Relaxed crystal structures

Ni4RhH4 (I4/m), relaxed in r2SCAN:
{"group": "I4/m", "cell": {"a": 5.895, "c": 3.718}, "sites": [["Ni", "8h", 0.1999, 0.4042, 0], ["Rh", "2a", 0, 0, 0], ["H", "8h", 0.0958, 0.6948, 0]]}

NiPdH2 (P4/mmm), relaxed in r2SCAN:
{"group": "P4/mmm", "cell": {"a": 2.81, "c": 3.817}, "sites": [["Ni", "1a", 0, 0, 0], ["Pd", "1d", 0.5, 0.5, 0.5], ["H", "1c", 0.5, 0.5, 0], ["H", "1b", 0, 0, 0.5]]}

LiNiH2 (R-3m), relaxed in r2SCAN:
{"group": "R-3m", "cell": {"a": 2.674, "c": 13.138}, "sites": [["Ni", "3a", 0, 0, 0], ["Li", "3b", 0, 0, 0.5], ["H", "6c", 0, 0, 0.2686]]}

NiPd2Au (P4/mmm), relaxed in r2SCAN:
{"group": "P4/mmm", "cell": {"a": 3.877, "c": 3.908}, "sites": [["Ni", "1a", 0, 0, 0], ["Au", "1c", 0.5, 0.5, 0], ["Pd", "2e", 0, 0.5, 0.5]]}

NiPd2Zn (P4/mmm), relaxed in r2SCAN:
{"group": "P4/mmm", "cell": {"a": 2.833, "c": 6.7}, "sites": [["Ni", "1a", 0, 0, 0], ["Zn", "1b", 0, 0, 0.5], ["Pd", "2h", 0.5, 0.5, 0.2481]]}

Ni2Pd4CuZn (I4/mmm), relaxed in r2SCAN:
{"group": "I4/mmm", "cell": {"a": 3.939, "c": 13.698}, "sites": [["Cu", "2a", 0, 0, 0], ["Zn", "2b", 0, 0, 0.5], ["Ni", "4e", 0, 0, 0.2499], ["Pd", "8g", 0, 0.5, 0.1266]]}

Ni3Pd4H2 (I-4m2), relaxed in r2SCAN:
{"group": "I-4m2", "cell": {"a": 2.787, "c": 25.649}, "sites": [["Ni", "2a", 0, 0, 0], ["Ni", "4e", 0, 0, 0.2763], ["Pd", "4e", 0, 0, 0.4344], ["Pd", "4e", 0, 0, 0.1564], ["H", "4f", 0, 0.5, 0.1114]]}

Ni2Pd4CuZn (P4/mmm), relaxed in r2SCAN:
{"group": "P4/mmm", "cell": {"a": 4.224, "c": 5.976}, "sites": [["Zn", "1a", 0, 0, 0], ["Cu", "1d", 0.5, 0.5, 0.5], ["Ni", "1c", 0.5, 0.5, 0], ["Ni", "1b", 0, 0, 0.5], ["Pd", "4i", 0, 0.5, 0.2504]]}
